Relaxed crystal structures

BiNb3O9 (P21/m), relaxed in r2SCAN:
{"group": "P2_1/m", "cell": {"a": 5.379, "b": 7.533, "c": 8.259, "beta": 92.17}, "sites": [["Bi", "2e", 0.0384, 0.25, 0.4396], ["Nb", "2a", 0, 0, 0], ["Nb", "4f", 0.4756, 0.0073, 0.701], ["O", "2e", 0.0887, 0.25, 0.9833], ["O", "2e", 0.3471, 0.25, 0.6593], ["O", "2e", 0.4348, 0.25, 0.3108], ["O", "4f", 0.1556, 0.5569, 0.7885], ["O", "4f", 0.2651, 0.5386, 0.4662], ["O", "4f", 0.3201, 0.552, 0.1214]]}

Bi3RuNb12O36 (P1), relaxed in r2SCAN:
{"group": "P1", "cell": {"a": 9.296, "b": 9.629, "c": 9.987, "alpha": 65.51, "beta": 108.87, "gamma": 72.59}, "sites": [["Ru", "1a", 0.7679, 0.3598, 0.084], ["Bi", "1a", 0.2707, 0.1244, 0.4344], ["Bi", "1a", 0.7788, 0.8502, 0.5876], ["Bi", "1a", 0.2806, 0.6195, 0.9401], ["Nb", "1a", -0.0313, 0.0211, -0.0266], ["Nb", "1a", 0.4714, 0.2605, 0.7454], ["Nb", "1a", 1.0074, 0.5868, 0.1139], ["Nb", "1a", 0.0179, 0.9125, 0.3855], ["Nb", "1a", 0.5106, 0.6503, 0.6484], ["Nb", "1a", 0.5255, 0.8195, 0.881], ["Nb", "1a", -0.0291, 0.5209, 0.477], ["Nb", "1a", 0.469, 0.762, 0.2438], ["Nb", "1a", 1.0061, 0.0899, 0.6086], ["Nb", "1a", 0.023, 0.4018, 0.8997], ["Nb", "1a", 0.51, 0.1554, 0.1436], ["Nb", "1a", 0.5223, 0.3219, 0.3791], ["O", "1a", 0.7438, 0.6705, 0.3131], ["O", "1a", 0.2428, 0.8385, 0.1829], ["O", "1a", 0.7572, 0.6154, 0.0402], ["O", "1a", 0.2555, 0.8665, 0.4752], ["O", "1a", 0.7546, 0.4826, 0.8286], ["O", "1a", 0.2535, -0.0015, 0.6879], ["O", "1a", 0.4371, 0.7508, 0.0372], ["O", "1a", 0.5561, 0.7428, 0.4652], ["O", "1a", 0.9376, 0.5617, 0.6538], ["O", "1a", 0.0512, 0.9527, 0.8399], ["O", "1a", 0.4757, 0.6205, 0.847], ["O", "1a", 0.5385, 0.8602, 0.6734], ["O", "1a", 0.9601, 0.6512, 0.8802], ["O", "1a", 0.034, 0.8526, 0.6125], ["O", "1a", 0.4427, 0.4986, 0.622], ["O", "1a", 0.5546, -0.0002, 0.8778], ["O", "1a", 0.944, 0.808, 0.0698], ["O", "1a", 0.0504, 0.699, 0.4242], ["O", "1a", 0.7422, 0.1704, 0.809], ["O", "1a", 0.2455, 0.3364, 0.684], ["O", "1a", 0.7557, 0.1285, 0.5329], ["O", "1a", 0.2553, 0.3675, 0.9729], ["O", "1a", 0.7534, 0.9909, 0.3145], ["O", "1a", 0.2536, 0.502, 0.187], ["O", "1a", 0.4401, 0.2488, 0.538], ["O", "1a", 0.5569, 0.2509, 0.9602], ["O", "1a", 0.9319, 0.0735, 0.1448], ["O", "1a", 0.0577, 0.4484, 0.3462], ["O", "1a", 0.465, 0.1379, 0.3322], ["O", "1a", 0.5454, 0.3665, 0.1665], ["O", "1a", 0.9522, 0.164, 0.3665], ["O", "1a", 0.0392, 0.3445, 0.1219], ["O", "1a", 0.4449, 0.9985, 0.125], ["O", "1a", 0.5512, 0.5035, 0.3738], ["O", "1a", 0.9467, 0.3083, 0.5697], ["O", "1a", 0.0539, 0.1938, 0.9261]]}

Bi3Nb12ReO36 (P1), relaxed in r2SCAN:
{"group": "P1", "cell": {"a": 9.225, "b": 9.645, "c": 10.027, "alpha": 65.15, "beta": 108.78, "gamma": 73.47}, "sites": [["Re", "1a", 0.6534, 0.4341, -0.0099], ["Bi", "1a", 0.2328, 0.1349, 0.4184], ["Bi", "1a", 0.7422, 0.862, 0.5703], ["Bi", "1a", 0.2087, 0.6616, 0.9125], ["Nb", "1a", -0.0281, 0.006, -0.0129], ["Nb", "1a", 0.4724, 0.2668, 0.7226], ["Nb", "1a", 0.9719, 0.5768, 0.1104], ["Nb", "1a", 0.01, 0.9083, 0.3897], ["Nb", "1a", 0.5008, 0.6575, 0.6518], ["Nb", "1a", 0.4912, 0.8529, 0.8629], ["Nb", "1a", -0.0252, 0.5145, 0.4891], ["Nb", "1a", 0.4757, 0.7592, 0.251], ["Nb", "1a", 0.9743, 0.0981, 0.5985], ["Nb", "1a", 0.0216, 0.3915, 0.9032], ["Nb", "1a", 0.5023, 0.1651, 0.1327], ["Nb", "1a", 0.4953, 0.3477, 0.3413], ["O", "1a", 0.7518, 0.6663, 0.3201], ["O", "1a", 0.2478, 0.8305, 0.1836], ["O", "1a", 0.734, 0.6051, 0.0265], ["O", "1a", 0.2503, 0.8702, 0.4716], ["O", "1a", 0.7559, 0.4775, 0.8338], ["O", "1a", 0.2504, 0.0075, 0.6881], ["O", "1a", 0.4432, 0.7615, 0.0408], ["O", "1a", 0.5591, 0.7497, 0.4657], ["O", "1a", 0.9374, 0.5491, 0.6597], ["O", "1a", 0.0532, 0.9401, 0.8428], ["O", "1a", 0.4289, 0.6496, 0.8277], ["O", "1a", 0.5455, 0.8521, 0.6819], ["O", "1a", 0.9581, 0.6466, 0.8798], ["O", "1a", 0.0272, 0.8469, 0.6208], ["O", "1a", 0.4423, 0.5036, 0.6162], ["O", "1a", 0.5546, 0.0092, 0.8812], ["O", "1a", 0.9405, 0.7928, 0.0663], ["O", "1a", 0.0571, 0.6898, 0.436], ["O", "1a", 0.7491, 0.1614, 0.817], ["O", "1a", 0.2519, 0.3336, 0.6842], ["O", "1a", 0.742, 0.1352, 0.5239], ["O", "1a", 0.2538, 0.3655, 0.9693], ["O", "1a", 0.7516, 0.9942, 0.3128], ["O", "1a", 0.2459, 0.4976, 0.1884], ["O", "1a", 0.443, 0.2573, 0.5321], ["O", "1a", 0.5673, 0.2751, 0.9577], ["O", "1a", 0.9435, 0.0423, 0.1554], ["O", "1a", 0.0527, 0.4379, 0.3482], ["O", "1a", 0.4666, 0.1414, 0.3219], ["O", "1a", 0.55, 0.3772, 0.1561], ["O", "1a", 0.9735, 0.145, 0.3875], ["O", "1a", 0.0469, 0.3398, 0.1252], ["O", "1a", 0.4507, 0.9992, 0.1243], ["O", "1a", 0.5519, 0.5052, 0.3693], ["O", "1a", 0.9452, 0.3037, 0.5758], ["O", "1a", 0.0562, 0.1829, 0.9324]]}

Bi3MnNb12O36 (P1), relaxed in r2SCAN:
{"group": "P1", "cell": {"a": 9.363, "b": 9.68, "c": 10.107, "alpha": 64.86, "beta": 109.23, "gamma": 72.39}, "sites": [["Mn", "1a", 0.7049, 0.4139, 0.1131], ["Bi", "1a", 0.2656, 0.1253, 0.4272], ["Bi", "1a", 0.778, 0.8529, 0.5824], ["Bi", "1a", 0.2469, 0.629, 0.9273], ["Nb", "1a", -0.031, 0.0191, -0.0298], ["Nb", "1a", 0.4756, 0.2606, 0.75], ["Nb", "1a", 0.9994, 0.5831, 0.1141], ["Nb", "1a", 0.0066, 0.9204, 0.3733], ["Nb", "1a", 0.5146, 0.6532, 0.6514], ["Nb", "1a", 0.5093, 0.8287, 0.873], ["Nb", "1a", -0.0245, 0.5233, 0.4826], ["Nb", "1a", 0.4722, 0.7554, 0.2461], ["Nb", "1a", 0.9927, 0.0959, 0.5987], ["Nb", "1a", 0.017, 0.3992, 0.9018], ["Nb", "1a", 0.5005, 0.1578, 0.1392], ["Nb", "1a", 0.5097, 0.3247, 0.3796], ["O", "1a", 0.7453, 0.6694, 0.3154], ["O", "1a", 0.2445, 0.8316, 0.175], ["O", "1a", 0.7601, 0.6069, 0.0446], ["O", "1a", 0.2475, 0.8723, 0.4761], ["O", "1a", 0.7608, 0.503, 0.8071], ["O", "1a", 0.2492, -0.0072, 0.687], ["O", "1a", 0.4471, 0.7471, 0.0429], ["O", "1a", 0.5463, 0.7428, 0.4616], ["O", "1a", 0.9474, 0.5611, 0.6519], ["O", "1a", 0.0502, 0.9545, 0.8335], ["O", "1a", 0.5039, 0.5946, 0.8771], ["O", "1a", 0.5313, 0.8585, 0.6727], ["O", "1a", 0.9688, 0.6564, 0.8759], ["O", "1a", 0.03, 0.8562, 0.6092], ["O", "1a", 0.4439, 0.4993, 0.6337], ["O", "1a", 0.5562, -0.0044, 0.8761], ["O", "1a", 0.9424, 0.8066, 0.0592], ["O", "1a", 0.0501, 0.7026, 0.4196], ["O", "1a", 0.7397, 0.1721, 0.8027], ["O", "1a", 0.2476, 0.3336, 0.6812], ["O", "1a", 0.752, 0.1263, 0.5319], ["O", "1a", 0.255, 0.375, 0.9645], ["O", "1a", 0.7512, 0.9906, 0.3143], ["O", "1a", 0.2543, 0.5059, 0.182], ["O", "1a", 0.4385, 0.25, 0.5377], ["O", "1a", 0.5561, 0.234, 0.9642], ["O", "1a", 0.9422, 0.0516, 0.1436], ["O", "1a", 0.0626, 0.451, 0.3457], ["O", "1a", 0.4614, 0.1389, 0.3319], ["O", "1a", 0.5467, 0.3613, 0.1691], ["O", "1a", 0.9184, 0.193, 0.3415], ["O", "1a", 0.0622, 0.3434, 0.1231], ["O", "1a", 0.4409, 0.9978, 0.1289], ["O", "1a", 0.5573, 0.4957, 0.379], ["O", "1a", 0.9491, 0.3088, 0.564], ["O", "1a", 0.0542, 0.1924, 0.925]]}

Bi3MnNb12O36 (P1), relaxed in HSEsol:
{"group": "P1", "cell": {"a": 9.282, "b": 9.581, "c": 10.022, "alpha": 64.94, "beta": 109.3, "gamma": 72.37}, "sites": [["Mn", "1a", 0.7038, 0.4155, 0.1128], ["Bi", "1a", 0.266, 0.1263, 0.4283], ["Bi", "1a", 0.7768, 0.8534, 0.5807], ["Bi", "1a", 0.244, 0.6315, 0.9272], ["Nb", "1a", -0.0301, 0.0189, -0.0292], ["Nb", "1a", 0.4767, 0.2595, 0.7504], ["Nb", "1a", 0.9985, 0.5828, 0.1139], ["Nb", "1a", 0.0048, 0.9231, 0.3727], ["Nb", "1a", 0.5125, 0.6555, 0.6503], ["Nb", "1a", 0.5073, 0.8291, 0.8721], ["Nb", "1a", -0.0232, 0.5238, 0.4828], ["Nb", "1a", 0.4732, 0.7554, 0.2465], ["Nb", "1a", 0.9913, 0.0961, 0.5983], ["Nb", "1a", 0.0152, 0.4015, 0.9006], ["Nb", "1a", 0.4991, 0.1603, 0.138], ["Nb", "1a", 0.5085, 0.3253, 0.3783], ["O", "1a", 0.7453, 0.6685, 0.3174], ["O", "1a", 0.2445, 0.8333, 0.173], ["O", "1a", 0.7602, 0.6068, 0.0447], ["O", "1a", 0.2475, 0.8722, 0.4775], ["O", "1a", 0.7604, 0.5071, 0.8059], ["O", "1a", 0.249, -0.0082, 0.6874], ["O", "1a", 0.4487, 0.7462, 0.0439], ["O", "1a", 0.5455, 0.7432, 0.4616], ["O", "1a", 0.9486, 0.5613, 0.6526], ["O", "1a", 0.0501, 0.9548, 0.8332], ["O", "1a", 0.5047, 0.5956, 0.8774], ["O", "1a", 0.53, 0.8602, 0.6718], ["O", "1a", 0.9694, 0.6571, 0.8757], ["O", "1a", 0.0292, 0.857, 0.6092], ["O", "1a", 0.4459, 0.4985, 0.6356], ["O", "1a", 0.5554, -0.0042, 0.8753], ["O", "1a", 0.9437, 0.8062, 0.059], ["O", "1a", 0.0485, 0.7045, 0.4194], ["O", "1a", 0.7397, 0.171, 0.8041], ["O", "1a", 0.2476, 0.3351, 0.6796], ["O", "1a", 0.7517, 0.1267, 0.5313], ["O", "1a", 0.2546, 0.3759, 0.9651], ["O", "1a", 0.7509, 0.9921, 0.3148], ["O", "1a", 0.254, 0.5058, 0.1818], ["O", "1a", 0.4387, 0.2501, 0.5376], ["O", "1a", 0.5559, 0.2336, 0.9645], ["O", "1a", 0.9432, 0.0513, 0.1443], ["O", "1a", 0.0625, 0.4521, 0.3454], ["O", "1a", 0.4613, 0.1394, 0.3323], ["O", "1a", 0.5462, 0.3615, 0.1689], ["O", "1a", 0.9182, 0.1923, 0.3414], ["O", "1a", 0.0623, 0.3451, 0.123], ["O", "1a", 0.4421, 0.9978, 0.1302], ["O", "1a", 0.5567, 0.496, 0.378], ["O", "1a", 0.9507, 0.3084, 0.5635], ["O", "1a", 0.0526, 0.194, 0.9245]]}

Bi3FeNb12O36 (P1), relaxed in r2SCAN:
{"group": "P1", "cell": {"a": 9.237, "b": 9.606, "c": 10.026, "alpha": 65.57, "beta": 108.83, "gamma": 73.68}, "sites": [["Fe", "1a", 0.6409, 0.4339, 0.0045], ["Bi", "1a", 0.2151, 0.1585, 0.4092], ["Bi", "1a", 0.7229, 0.8899, 0.5544], ["Bi", "1a", 0.2014, 0.6557, 0.9035], ["Nb", "1a", 0.0298, -0.0283, 0.0265], ["Nb", "1a", 0.5295, 0.2462, 0.7496], ["Nb", "1a", 0.9607, 0.5862, 0.1093], ["Nb", "1a", -0.0181, 0.9235, 0.3784], ["Nb", "1a", 0.4698, 0.6886, 0.6117], ["Nb", "1a", 0.4859, 0.8521, 0.8519], ["Nb", "1a", 0.0303, 0.4837, 0.5325], ["Nb", "1a", 0.5313, 0.7432, 0.2519], ["Nb", "1a", 0.9732, 0.0976, 0.6045], ["Nb", "1a", -0.024, 0.4071, 0.8943], ["Nb", "1a", 0.472, 0.1889, 0.1128], ["Nb", "1a", 0.4848, 0.3555, 0.3438], ["O", "1a", 0.7586, 0.6647, 0.3205], ["O", "1a", 0.255, 0.8307, 0.1846], ["O", "1a", 0.7315, 0.6139, 0.0306], ["O", "1a", 0.2424, 0.8742, 0.4646], ["O", "1a", 0.7366, 0.4809, 0.8378], ["O", "1a", 0.2459, 0.0057, 0.689], ["O", "1a", 0.445, 0.7587, 0.0388], ["O", "1a", 0.5615, 0.7521, 0.4628], ["O", "1a", 0.9432, 0.5397, 0.6685], ["O", "1a", 0.0541, 0.9373, 0.8461], ["O", "1a", 0.4384, 0.6444, 0.8198], ["O", "1a", 0.5401, 0.8565, 0.6737], ["O", "1a", 0.9544, 0.6469, 0.8862], ["O", "1a", 0.0214, 0.8503, 0.62], ["O", "1a", 0.4484, 0.5008, 0.6211], ["O", "1a", 0.5512, 0.0083, 0.873], ["O", "1a", 0.9434, 0.7956, 0.0731], ["O", "1a", 0.053, 0.694, 0.4386], ["O", "1a", 0.7563, 0.1597, 0.8199], ["O", "1a", 0.2561, 0.3343, 0.6887], ["O", "1a", 0.7396, 0.1394, 0.5228], ["O", "1a", 0.2402, 0.3699, 0.9683], ["O", "1a", 0.7425, 0.9986, 0.3109], ["O", "1a", 0.245, 0.5034, 0.1873], ["O", "1a", 0.449, 0.2591, 0.5369], ["O", "1a", 0.5648, 0.27, 0.9599], ["O", "1a", 0.9476, 0.0388, 0.1589], ["O", "1a", 0.0581, 0.4355, 0.3526], ["O", "1a", 0.4629, 0.1446, 0.3233], ["O", "1a", 0.5462, 0.3751, 0.1573], ["O", "1a", 0.9702, 0.1447, 0.3894], ["O", "1a", 0.0414, 0.3447, 0.128], ["O", "1a", 0.4512, 1.0009, 0.1243], ["O", "1a", 0.5531, 0.5088, 0.3708], ["O", "1a", 0.9478, 0.3044, 0.5755], ["O", "1a", 0.0497, 0.1889, 0.9336]]}

Bi3CoNb12O36 (P1), relaxed in r2SCAN:
{"group": "P1", "cell": {"a": 9.394, "b": 9.683, "c": 10.161, "alpha": 66.14, "beta": 109.42, "gamma": 72.65}, "sites": [["Co", "1a", 0.7526, 0.4546, 0.0063], ["Bi", "1a", 0.2884, 0.1246, 0.4419], ["Bi", "1a", 0.7575, 0.8735, 0.5695], ["Bi", "1a", 0.2166, 0.6591, 0.9092], ["Nb", "1a", -0.027, 0.017, -0.0256], ["Nb", "1a", 0.4701, 0.2626, 0.7365], ["Nb", "1a", 1.004, 0.5873, 0.1199], ["Nb", "1a", 0.0024, 0.9235, 0.3773], ["Nb", "1a", 0.4926, 0.6688, 0.6282], ["Nb", "1a", 0.5026, 0.8365, 0.8718], ["Nb", "1a", -0.0275, 0.523, 0.4775], ["Nb", "1a", 0.4697, 0.7692, 0.2368], ["Nb", "1a", 0.9941, 0.0941, 0.6009], ["Nb", "1a", 0.0142, 0.4083, 0.8869], ["Nb", "1a", 0.5051, 0.1713, 0.1336], ["Nb", "1a", 0.5145, 0.3325, 0.3655], ["O", "1a", 0.745, 0.6642, 0.3219], ["O", "1a", 0.2453, 0.8395, 0.1738], ["O", "1a", 0.7509, 0.6502, 0.0198], ["O", "1a", 0.2502, 0.8567, 0.4843], ["O", "1a", 0.751, 0.5171, 0.797], ["O", "1a", 0.2503, -0.0133, 0.6978], ["O", "1a", 0.4454, 0.7551, 0.0406], ["O", "1a", 0.5489, 0.745, 0.4609], ["O", "1a", 0.9471, 0.5481, 0.6587], ["O", "1a", 0.0545, 0.9369, 0.8462], ["O", "1a", 0.5119, 0.601, 0.8629], ["O", "1a", 0.5206, 0.8732, 0.6623], ["O", "1a", 0.9782, 0.6475, 0.8878], ["O", "1a", 0.0321, 0.8388, 0.629], ["O", "1a", 0.4514, 0.493, 0.6309], ["O", "1a", 0.5454, 0.0068, 0.8708], ["O", "1a", 0.9518, 0.8036, 0.0734], ["O", "1a", 0.0423, 0.7002, 0.4309], ["O", "1a", 0.7459, 0.1626, 0.817], ["O", "1a", 0.2458, 0.3394, 0.6742], ["O", "1a", 0.7516, 0.1262, 0.5385], ["O", "1a", 0.251, 0.3594, 0.9831], ["O", "1a", 0.7507, 0.9919, 0.3223], ["O", "1a", 0.2501, 0.4909, 0.1953], ["O", "1a", 0.4394, 0.2446, 0.5383], ["O", "1a", 0.547, 0.2387, 0.9585], ["O", "1a", 0.9488, 0.0391, 0.1571], ["O", "1a", 0.0497, 0.4535, 0.3422], ["O", "1a", 0.4682, 0.1223, 0.3473], ["O", "1a", 0.539, 0.3483, 0.1826], ["O", "1a", 0.9593, 0.1375, 0.3905], ["O", "1a", -0.0064, 0.364, 0.0997], ["O", "1a", 0.4511, 0.9965, 0.1383], ["O", "1a", 0.5452, 0.5077, 0.3682], ["O", "1a", 0.9522, 0.3037, 0.5709], ["O", "1a", 0.0468, 0.1954, 0.9269]]}

Bi3Nb12VO36 (P1), relaxed in r2SCAN:
{"group": "P1", "cell": {"a": 9.219, "b": 9.599, "c": 10.012, "alpha": 65.46, "beta": 108.81, "gamma": 73.74}, "sites": [["V", "1a", 0.6551, 0.4304, 0.0127], ["Bi", "1a", 0.2175, 0.1558, 0.4094], ["Bi", "1a", 0.7218, 0.8877, 0.5548], ["Bi", "1a", 0.2054, 0.6546, 0.9038], ["Nb", "1a", 0.0299, -0.0279, 0.026], ["Nb", "1a", 0.5302, 0.2444, 0.75], ["Nb", "1a", 0.9636, 0.5854, 0.1095], ["Nb", "1a", -0.0165, 0.9224, 0.379], ["Nb", "1a", 0.4712, 0.6844, 0.6166], ["Nb", "1a", 0.4861, 0.8509, 0.8524], ["Nb", "1a", 0.0313, 0.4827, 0.532], ["Nb", "1a", 0.5314, 0.744, 0.2534], ["Nb", "1a", 0.9729, 0.0974, 0.6037], ["Nb", "1a", -0.0202, 0.406, 0.8944], ["Nb", "1a", 0.4751, 0.1894, 0.1119], ["Nb", "1a", 0.4861, 0.3549, 0.3435], ["O", "1a", 0.7588, 0.665, 0.3207], ["O", "1a", 0.2552, 0.8304, 0.1852], ["O", "1a", 0.733, 0.6075, 0.0335], ["O", "1a", 0.2439, 0.8735, 0.4663], ["O", "1a", 0.7377, 0.4791, 0.8394], ["O", "1a", 0.2468, 0.0055, 0.6886], ["O", "1a", 0.4452, 0.7586, 0.0396], ["O", "1a", 0.562, 0.7518, 0.4643], ["O", "1a", 0.9432, 0.5407, 0.6673], ["O", "1a", 0.0548, 0.9372, 0.846], ["O", "1a", 0.4421, 0.6426, 0.8224], ["O", "1a", 0.5422, 0.857, 0.6744], ["O", "1a", 0.9545, 0.6463, 0.8862], ["O", "1a", 0.0239, 0.8503, 0.6198], ["O", "1a", 0.4478, 0.5001, 0.6198], ["O", "1a", 0.5532, 0.0065, 0.8751], ["O", "1a", 0.9427, 0.7956, 0.0731], ["O", "1a", 0.0542, 0.6934, 0.4376], ["O", "1a", 0.7572, 0.1597, 0.8198], ["O", "1a", 0.2571, 0.3331, 0.6904], ["O", "1a", 0.7398, 0.1391, 0.5232], ["O", "1a", 0.241, 0.371, 0.9677], ["O", "1a", 0.7434, 0.999, 0.3099], ["O", "1a", 0.244, 0.5029, 0.187], ["O", "1a", 0.4496, 0.258, 0.5374], ["O", "1a", 0.5675, 0.2722, 0.9604], ["O", "1a", 0.9485, 0.0406, 0.1581], ["O", "1a", 0.0593, 0.435, 0.3528], ["O", "1a", 0.464, 0.144, 0.3233], ["O", "1a", 0.547, 0.3769, 0.1574], ["O", "1a", 0.9687, 0.1469, 0.3867], ["O", "1a", 0.042, 0.3428, 0.128], ["O", "1a", 0.4518, 1.0021, 0.1236], ["O", "1a", 0.553, 0.5086, 0.3709], ["O", "1a", 0.9479, 0.3043, 0.575], ["O", "1a", 0.0517, 0.1887, 0.9323]]}

Bi3CuNb12O36 (P1), relaxed in r2SCAN:
{"group": "P1", "cell": {"a": 9.221, "b": 9.598, "c": 10.028, "alpha": 65.46, "beta": 108.89, "gamma": 73.79}, "sites": [["Cu", "1a", 0.6451, 0.4334, 0.0025], ["Bi", "1a", 0.218, 0.1568, 0.411], ["Bi", "1a", 0.7243, 0.8895, 0.5557], ["Bi", "1a", 0.2051, 0.6526, 0.906], ["Nb", "1a", 0.03, -0.0295, 0.0271], ["Nb", "1a", 0.529, 0.247, 0.7475], ["Nb", "1a", 0.9612, 0.5846, 0.1097], ["Nb", "1a", -0.0179, 0.9243, 0.3791], ["Nb", "1a", 0.4727, 0.6864, 0.6122], ["Nb", "1a", 0.4887, 0.8502, 0.8531], ["Nb", "1a", 0.0306, 0.4838, 0.5325], ["Nb", "1a", 0.5313, 0.7454, 0.2502], ["Nb", "1a", 0.9749, 0.0963, 0.6059], ["Nb", "1a", -0.0229, 0.4065, 0.8953], ["Nb", "1a", 0.4728, 0.1911, 0.1124], ["Nb", "1a", 0.4868, 0.3566, 0.3422], ["O", "1a", 0.7594, 0.665, 0.3199], ["O", "1a", 0.2559, 0.8302, 0.1854], ["O", "1a", 0.7301, 0.6114, 0.0301], ["O", "1a", 0.2443, 0.8725, 0.4681], ["O", "1a", 0.7333, 0.484, 0.8364], ["O", "1a", 0.2475, 0.0032, 0.6902], ["O", "1a", 0.4446, 0.7593, 0.0387], ["O", "1a", 0.5623, 0.753, 0.4622], ["O", "1a", 0.9418, 0.5391, 0.6684], ["O", "1a", 0.0548, 0.9367, 0.8471], ["O", "1a", 0.4361, 0.6465, 0.8181], ["O", "1a", 0.5406, 0.8584, 0.6729], ["O", "1a", 0.9541, 0.6466, 0.8864], ["O", "1a", 0.0213, 0.8496, 0.6211], ["O", "1a", 0.4478, 0.5013, 0.6179], ["O", "1a", 0.5522, 0.0082, 0.8737], ["O", "1a", 0.9425, 0.7946, 0.0734], ["O", "1a", 0.0537, 0.6937, 0.4403], ["O", "1a", 0.7568, 0.1595, 0.8203], ["O", "1a", 0.257, 0.3338, 0.6898], ["O", "1a", 0.7396, 0.1402, 0.5222], ["O", "1a", 0.2381, 0.371, 0.967], ["O", "1a", 0.7423, 0.9997, 0.3106], ["O", "1a", 0.2444, 0.504, 0.1869], ["O", "1a", 0.4492, 0.2592, 0.5362], ["O", "1a", 0.5645, 0.2743, 0.9592], ["O", "1a", 0.9494, 0.0371, 0.1602], ["O", "1a", 0.0589, 0.4348, 0.3532], ["O", "1a", 0.4626, 0.1455, 0.3224], ["O", "1a", 0.541, 0.3779, 0.1537], ["O", "1a", 0.9722, 0.1433, 0.3911], ["O", "1a", 0.0421, 0.3434, 0.1286], ["O", "1a", 0.4521, 1.0023, 0.123], ["O", "1a", 0.5539, 0.5094, 0.3709], ["O", "1a", 0.9491, 0.3034, 0.5765], ["O", "1a", 0.0493, 0.1888, 0.9342]]}

Bi3Nb12WO36 (P1), relaxed in r2SCAN:
{"group": "P1", "cell": {"a": 9.279, "b": 9.621, "c": 10.019, "alpha": 65.75, "beta": 109.09, "gamma": 73.29}, "sites": [["W", "1a", 0.6677, 0.4195, 0.0214], ["Bi", "1a", 0.2131, 0.1565, 0.4071], ["Bi", "1a", 0.7208, 0.8865, 0.5569], ["Bi", "1a", 0.2043, 0.6575, 0.9055], ["Nb", "1a", 0.0278, -0.0232, 0.0251], ["Nb", "1a", 0.5274, 0.2442, 0.7486], ["Nb", "1a", 0.9669, 0.5897, 0.1085], ["Nb", "1a", -0.0173, 0.9204, 0.38], ["Nb", "1a", 0.4727, 0.6843, 0.6152], ["Nb", "1a", 0.486, 0.8517, 0.852], ["Nb", "1a", 0.0298, 0.483, 0.5296], ["Nb", "1a", 0.5296, 0.7416, 0.253], ["Nb", "1a", 0.9719, 0.0982, 0.6024], ["Nb", "1a", -0.016, 0.4084, 0.8922], ["Nb", "1a", 0.4737, 0.1842, 0.1154], ["Nb", "1a", 0.4862, 0.3537, 0.3441], ["O", "1a", 0.7566, 0.6639, 0.3209], ["O", "1a", 0.2543, 0.8318, 0.1845], ["O", "1a", 0.7373, 0.6125, 0.0316], ["O", "1a", 0.2427, 0.8716, 0.4684], ["O", "1a", 0.7413, 0.4883, 0.8324], ["O", "1a", 0.2451, 0.0053, 0.6873], ["O", "1a", 0.4453, 0.7574, 0.0387], ["O", "1a", 0.5602, 0.7527, 0.4631], ["O", "1a", 0.943, 0.5441, 0.6641], ["O", "1a", 0.0543, 0.9391, 0.8452], ["O", "1a", 0.4491, 0.6398, 0.8261], ["O", "1a", 0.5389, 0.8594, 0.6722], ["O", "1a", 0.9563, 0.6519, 0.883], ["O", "1a", 0.0252, 0.8526, 0.6181], ["O", "1a", 0.4487, 0.4988, 0.6235], ["O", "1a", 0.5522, 0.0061, 0.8756], ["O", "1a", 0.9428, 0.8001, 0.0717], ["O", "1a", 0.052, 0.6939, 0.4342], ["O", "1a", 0.755, 0.1609, 0.8206], ["O", "1a", 0.2563, 0.3338, 0.69], ["O", "1a", 0.74, 0.1382, 0.5249], ["O", "1a", 0.2405, 0.3713, 0.968], ["O", "1a", 0.7426, 0.9969, 0.3113], ["O", "1a", 0.2423, 0.5058, 0.1853], ["O", "1a", 0.4484, 0.2571, 0.5382], ["O", "1a", 0.5658, 0.2657, 0.9654], ["O", "1a", 0.9476, 0.0441, 0.1585], ["O", "1a", 0.0589, 0.4367, 0.3517], ["O", "1a", 0.4627, 0.1416, 0.3254], ["O", "1a", 0.5449, 0.3724, 0.1634], ["O", "1a", 0.9617, 0.1525, 0.3801], ["O", "1a", 0.0418, 0.3465, 0.1251], ["O", "1a", 0.4487, 1.0002, 0.1233], ["O", "1a", 0.552, 0.5076, 0.3722], ["O", "1a", 0.9483, 0.3047, 0.5734], ["O", "1a", 0.05, 0.1905, 0.9305]]}
